Relaxed structures: I4/mmm In(101) on I4/mcm W2B(001)

10 cells of In(101) on 3 of W2B(001), with [1-3-1] along [010]; the film is strained by +0.1% and −3.4% in the plane and +2.9% along its normal. The learned potential PET-MAD placed the film on the substrate, for up to three pairs of terminations. DFT then relaxed up to 6 Å on each side of the interface, with the rest of the substrate held and the rest of the film rigid, and the same atoms of each slab alone.

The interface (B30In50W60), relaxed in r2SCAN+rVV10:
140
Lattice="5.5419 0 0 0 16.6257 0 0 0 38.4" pbc="T T F"
B 0.002 0 7.41
B 2.773 2.767 7.407
B 0.002 5.542 7.41
B 2.773 8.309 7.407
B 0.002 11.084 7.41
B 2.773 13.851 7.407
W 1.821 0.953 8.128
W 4.589 1.816 8.127
W 0.956 3.723 8.128
W 3.728 4.586 8.125
W 1.821 6.495 8.128
W 4.589 7.358 8.127
W 0.956 9.265 8.128
W 3.728 10.128 8.125
W 1.821 12.036 8.128
W 4.589 12.9 8.127
W 0.956 14.807 8.128
W 3.728 15.67 8.125
B 2.773 2.767 9.335
B 0.001 5.54 9.335
B 2.773 8.309 9.335
B 0.001 11.082 9.335
B 2.773 13.851 9.335
B 0.001 16.624 9.335
W 3.722 0.947 10.486
W 0.951 1.821 10.486
W 4.593 3.721 10.483
W 1.821 4.591 10.486
W 3.722 6.489 10.486
W 0.951 7.363 10.486
W 4.593 9.263 10.483
W 1.821 10.133 10.486
W 3.722 12.031 10.486
W 0.951 12.905 10.486
W 4.593 14.805 10.483
W 1.821 15.674 10.486
B 0.002 -0.001 11.71
B 2.772 2.769 11.707
B 0.002 5.541 11.71
B 2.772 8.31 11.707
B 0.002 11.082 11.71
B 2.772 13.852 11.707
W 1.843 0.949 12.869
W 4.596 1.841 12.864
W 0.939 3.72 12.877
W 3.722 4.608 12.874
W 1.819 6.467 12.872
W 4.619 7.357 12.865
W 0.931 9.261 12.868
W 3.718 10.152 12.863
W 1.835 12.033 12.877
W 4.592 12.923 12.873
W 0.955 14.78 12.872
W 3.696 15.67 12.865
B 0.001 0.01 13.971
B 2.773 8.321 13.972
B 2.774 2.747 14.069
B 5.541 11.059 14.067
B 0.002 5.556 14.155
B 2.771 13.87 14.157
W 4.609 3.702 15.246
W 1.876 4.574 15.25
W 3.706 12.014 15.245
W 0.895 12.886 15.248
W 3.757 0.918 15.271
W 0.923 1.794 15.27
W 3.668 6.537 15.252
W 0.974 7.414 15.259
W 4.561 9.229 15.269
W 1.851 10.106 15.266
W 4.647 14.85 15.25
W 1.801 15.729 15.258
B 0.012 5.549 16.248
B 2.758 13.863 16.24
B 2.773 2.8 16.422
B 0.001 11.114 16.417
B 2.754 8.307 16.645
B 0.021 16.617 16.644
W 1.827 1.033 17.616
W 4.473 1.828 17.594
W 1.02 3.736 17.589
W 3.969 4.644 17.623
W 1.693 6.399 17.563
W 4.558 7.262 17.603
W 0.943 9.345 17.612
W 3.846 10.145 17.59
W 1.756 12.043 17.588
W 4.326 12.966 17.629
W 1.076 14.708 17.56
W 3.756 15.578 17.599
In 3.001 3.285 19.893
In 0.209 5.348 19.888
In 5.318 11.607 19.89
In 2.555 13.647 19.893
In 3.041 0.235 20.081
In 0.377 1.877 20.065
In 2.987 6.629 20.071
In 5.264 8.569 20.075
In 2.398 10.19 20.055
In 5.327 14.932 20.066
In 2.678 3.602 22.829
In 5.458 5.266 22.828
In 5.477 11.932 22.835
In 2.706 13.577 22.837
In 5.407 1.964 22.931
In 2.675 6.945 22.946
In 2.758 10.3 22.937
In 2.659 0.267 22.966
In 5.519 8.591 22.971
In 5.491 15.252 22.95
In 2.58 0.378 25.932
In 5.351 2.04 25.932
In 2.58 3.703 25.932
In 5.351 5.365 25.932
In 2.58 7.028 25.932
In 5.351 8.69 25.932
In 2.58 10.353 25.932
In 5.351 12.015 25.932
In 2.58 13.678 25.932
In 5.351 15.341 25.932
In 4.439 0.349 28.639
In 1.669 2.012 28.639
In 4.439 3.675 28.639
In 1.669 5.337 28.639
In 4.439 7 28.639
In 1.669 8.662 28.639
In 4.439 10.325 28.639
In 1.669 11.987 28.639
In 4.439 13.65 28.639
In 1.669 15.313 28.639
In 0.779 0.35 31.388
In 3.55 2.013 31.388
In 0.779 3.675 31.388
In 3.55 5.338 31.388
In 0.779 7.001 31.388
In 3.55 8.663 31.388
In 0.779 10.326 31.388
In 3.55 11.988 31.388
In 0.779 13.651 31.388
In 3.55 15.313 31.388

The strained slab of I4/mmm In(101) alone (In50), relaxed in r2SCAN+rVV10:
50
Lattice="5.5419 0 0 0 16.6257 0 0 0 24" pbc="T T F"
In 0.825 0.564 6.486
In 3.595 2.226 6.488
In 0.825 3.888 6.483
In 3.597 5.549 6.487
In 0.827 7.214 6.489
In 3.597 8.875 6.489
In 0.826 10.541 6.494
In 3.597 12.199 6.49
In 0.824 13.864 6.486
In 3.596 15.525 6.487
In 2.728 0.553 9.243
In 5.497 2.213 9.243
In 2.722 3.877 9.245
In 5.492 5.537 9.243
In 2.719 7.2 9.246
In 5.489 8.862 9.246
In 2.72 10.526 9.246
In 5.493 12.19 9.248
In 2.725 13.854 9.243
In 5.499 15.514 9.245
In 4.572 0.559 12
In 1.801 2.221 12
In 4.572 3.884 12
In 1.801 5.547 12
In 4.572 7.209 12
In 1.801 8.872 12
In 4.572 10.534 12
In 1.801 12.197 12
In 4.572 13.859 12
In 1.801 15.522 12
In 0.89 0.531 14.708
In 3.661 2.193 14.708
In 0.89 3.856 14.708
In 3.661 5.519 14.708
In 0.89 7.181 14.708
In 3.661 8.844 14.708
In 0.89 10.506 14.708
In 3.661 12.169 14.708
In 0.89 13.831 14.708
In 3.661 15.494 14.708
In 2.771 0.532 17.456
In 0 2.194 17.456
In 2.771 3.857 17.456
In 0 5.519 17.456
In 2.771 7.182 17.456
In 0 8.845 17.456
In 2.771 10.507 17.456
In 0 12.17 17.456
In 2.771 13.832 17.456
In 0 15.495 17.456

The interface (B30In50W60), relaxed in r2SCAN+rVV10:
140
Lattice="5.5419 0 0 0 16.6257 0 0 0 38.4" pbc="T T F"
B 2.771 2.765 7.281
B 2.771 8.307 7.281
B 2.771 13.849 7.281
W 1.791 0.972 8.046
W 4.569 1.786 8.045
W 0.974 3.752 8.042
W 3.76 4.561 8.041
W 1.791 6.514 8.046
W 4.569 7.328 8.045
W 0.974 9.294 8.042
W 3.76 10.103 8.041
W 1.791 12.056 8.046
W 4.569 12.87 8.045
W 0.974 14.836 8.042
W 3.76 15.645 8.041
B 0.001 -0.002 9.223
B 2.771 2.768 9.175
B 0.001 5.54 9.223
B 2.771 8.31 9.175
B 0.001 11.082 9.223
B 2.771 13.852 9.175
W 3.719 0.955 10.38
W 0.958 1.822 10.38
W 4.584 3.719 10.377
W 1.822 4.582 10.378
W 3.719 6.496 10.38
W 0.958 7.364 10.38
W 4.584 9.261 10.377
W 1.822 10.124 10.378
W 3.719 12.038 10.38
W 0.958 12.906 10.38
W 4.584 14.802 10.377
W 1.822 15.666 10.378
B 2.772 2.769 11.635
B 0.001 5.54 11.59
B 2.772 8.311 11.635
B 0.001 11.082 11.59
B 2.772 13.853 11.635
B 0.001 16.624 11.59
W 1.828 0.943 12.768
W 4.599 1.828 12.768
W 0.943 3.714 12.768
W 3.714 4.599 12.768
W 1.828 6.485 12.768
W 4.599 7.37 12.768
W 0.943 9.256 12.768
W 3.714 10.141 12.768
W 1.828 12.027 12.768
W 4.599 12.912 12.768
W 0.943 14.798 12.768
W 3.714 15.683 12.768
B 2.769 2.765 13.916
B 2.771 8.319 13.914
B 2.773 13.857 13.928
B 5.541 0.004 13.975
B 0 5.536 13.996
B 0.003 11.081 13.956
W 3.706 6.495 15.145
W 4.587 9.25 15.14
W 3.716 12.027 15.139
W 0.942 12.916 15.132
W 3.715 0.954 15.175
W 0.966 1.827 15.174
W 4.587 3.693 15.152
W 1.841 4.58 15.153
W 0.96 7.372 15.156
W 1.817 10.129 15.16
W 4.587 14.803 15.165
W 1.826 15.68 15.163
B 5.54 -0.001 16.337
B 0.015 5.54 16.268
B 5.533 11.07 16.346
B 2.773 2.765 16.409
B 2.751 8.299 16.379
B 2.776 13.864 16.359
W 1.787 0.936 17.549
W 0.942 3.762 17.518
W 3.755 4.628 17.485
W 1.79 6.477 17.536
W 4.611 7.347 17.465
W 0.94 9.29 17.528
W 3.721 10.121 17.487
W 1.81 12.023 17.459
W 4.606 12.884 17.482
W 0.946 14.806 17.516
W 3.737 15.686 17.543
W 4.599 1.796 17.55
B 2.789 13.831 18.234
B 2.777 2.807 18.28
B 2.785 8.301 18.251
In 5.316 5.697 19.689
In 0.041 16.308 19.717
In 4.733 9.078 19.973
In 3.203 11.603 19.962
In 0.47 12.785 19.971
In 0.28 2.647 20.108
In 2.535 4.748 20.072
In 3.094 1.289 20.187
In 1.787 7.886 20.339
In 2.695 15.005 20.296
In 5.539 6.184 22.783
In 0.045 16.188 22.784
In 0.05 9.605 22.905
In 2.79 11.212 22.928
In 5.54 12.899 22.908
In 2.774 4.554 23.029
In 2.781 1.227 23.124
In 5.538 2.903 23.051
In 2.867 7.881 23.083
In 2.807 14.485 23.168
In 4.553 1.378 25.772
In 1.782 3.041 25.772
In 4.553 4.703 25.772
In 1.782 6.366 25.772
In 4.553 8.028 25.772
In 1.782 9.691 25.772
In 4.553 11.354 25.772
In 1.782 13.016 25.772
In 4.553 14.679 25.772
In 1.782 16.341 25.772
In 0.87 1.406 28.479
In 3.641 3.069 28.479
In 0.87 4.731 28.479
In 3.641 6.394 28.479
In 0.87 8.056 28.479
In 3.641 9.719 28.479
In 0.87 11.382 28.479
In 3.641 13.044 28.479
In 0.87 14.707 28.479
In 3.641 16.369 28.479
In 2.752 1.405 31.228
In 5.523 3.068 31.228
In 2.752 4.731 31.228
In 5.523 6.393 31.228
In 2.752 8.056 31.228
In 5.523 9.718 31.228
In 2.752 11.381 31.228
In 5.523 13.043 31.228
In 2.752 14.706 31.228
In 5.523 16.369 31.228

The interface (B30In50W60), relaxed in r2SCAN+rVV10:
140
Lattice="5.5419 0 0 0 16.6257 0 0 0 38.4" pbc="T T F"
W 3.825 0.873 7.605
W 0.875 1.709 7.599
W 4.668 3.824 7.606
W 1.712 4.669 7.599
W 3.825 6.415 7.605
W 0.875 7.251 7.599
W 4.668 9.366 7.606
W 1.712 10.21 7.599
W 3.825 11.957 7.605
W 0.875 12.793 7.599
W 4.668 14.908 7.606
W 1.712 15.752 7.599
B 2.767 2.77 8.446
B 2.767 8.312 8.446
B 2.767 13.853 8.446
B 0 5.54 8.878
B 0 11.082 8.878
B 0 16.624 8.878
W 1.85 0.987 9.902
W 4.555 1.849 9.905
W 0.987 3.691 9.903
W 3.693 4.556 9.906
W 1.85 6.529 9.902
W 4.555 7.391 9.905
W 0.987 9.232 9.903
W 3.693 10.098 9.906
W 1.85 12.071 9.902
W 4.555 12.933 9.905
W 0.987 14.774 9.903
W 3.693 15.64 9.906
B 0.001 -0.001 11.036
B 0.001 5.54 11.036
B 0.001 11.082 11.036
B 2.772 2.77 11.196
B 2.772 8.312 11.196
B 2.772 13.853 11.196
W 3.714 0.943 12.291
W 0.943 1.828 12.291
W 4.599 3.714 12.291
W 1.828 4.599 12.291
W 3.714 6.485 12.291
W 0.943 7.37 12.291
W 4.599 9.256 12.291
W 1.828 10.141 12.291
W 3.714 12.027 12.291
W 0.943 12.912 12.291
W 4.599 14.798 12.291
W 1.828 15.683 12.291
B 2.772 2.776 13.434
B 2.771 8.315 13.438
B 2.771 13.851 13.432
B 5.541 5.547 13.483
B 0.001 11.082 13.487
B 0.001 16.622 13.488
W 1.84 0.944 14.648
W 4.603 1.84 14.648
W 0.957 3.724 14.671
W 3.714 4.601 14.669
W 1.822 6.501 14.683
W 4.589 7.371 14.685
W 0.954 9.259 14.688
W 3.718 10.131 14.688
W 1.826 12.034 14.682
W 4.587 12.906 14.683
W 0.952 14.787 14.669
W 3.72 15.663 14.67
B 2.773 2.783 15.833
B 0.002 5.537 15.841
B 0.003 16.618 15.799
B 2.769 8.315 15.874
B 5.54 11.084 15.85
B 2.775 13.861 15.866
W 3.727 0.958 16.986
W 0.953 1.811 16.989
W 4.597 3.696 17.026
W 3.703 6.473 17.04
W 0.929 12.923 17.041
W 1.822 15.707 17.021
W 1.816 4.58 17.058
W 0.934 7.35 17.061
W 4.599 9.262 17.064
W 1.827 10.141 17.063
W 3.708 12.046 17.06
W 4.59 14.825 17.059
B 0.007 0.045 17.834
B 2.778 2.727 17.828
B 5.509 5.515 17.819
B 2.77 8.296 17.813
B 0 11.103 17.82
B 2.738 13.886 17.81
In 3.555 0.177 19.671
In 0.791 2.607 19.669
In 3.749 4.21 19.719
In 1.131 8.973 19.731
In 3.902 10.437 19.738
In 0.977 15.184 19.715
In 1.37 5.893 19.813
In 4.162 7.36 19.813
In 1.38 12.046 19.823
In 4.129 13.514 19.811
In 3.833 0.613 22.622
In 1.063 2.21 22.619
In 3.826 3.873 22.707
In 1.056 15.58 22.698
In 1.061 5.511 22.77
In 3.863 7.219 22.796
In 1.114 8.875 22.761
In 3.885 10.576 22.767
In 1.095 12.234 22.803
In 3.836 13.944 22.765
In 0.25 0.611 25.48
In 3.021 2.274 25.48
In 0.25 3.937 25.48
In 3.021 5.599 25.48
In 0.25 7.262 25.48
In 3.021 8.924 25.48
In 0.25 10.587 25.48
In 3.021 12.249 25.48
In 0.25 13.912 25.48
In 3.021 15.575 25.48
In 2.11 0.583 28.188
In 4.881 2.246 28.188
In 2.11 3.909 28.188
In 4.881 5.571 28.188
In 2.11 7.234 28.188
In 4.881 8.896 28.188
In 2.11 10.559 28.188
In 4.881 12.221 28.188
In 2.11 13.884 28.188
In 4.881 15.547 28.188
In 3.992 0.584 30.936
In 1.22 2.247 30.936
In 3.992 3.909 30.936
In 1.22 5.572 30.936
In 3.992 7.235 30.936
In 1.22 8.897 30.936
In 3.992 10.56 30.936
In 1.22 12.222 30.936
In 3.992 13.885 30.936
In 1.22 15.547 30.936
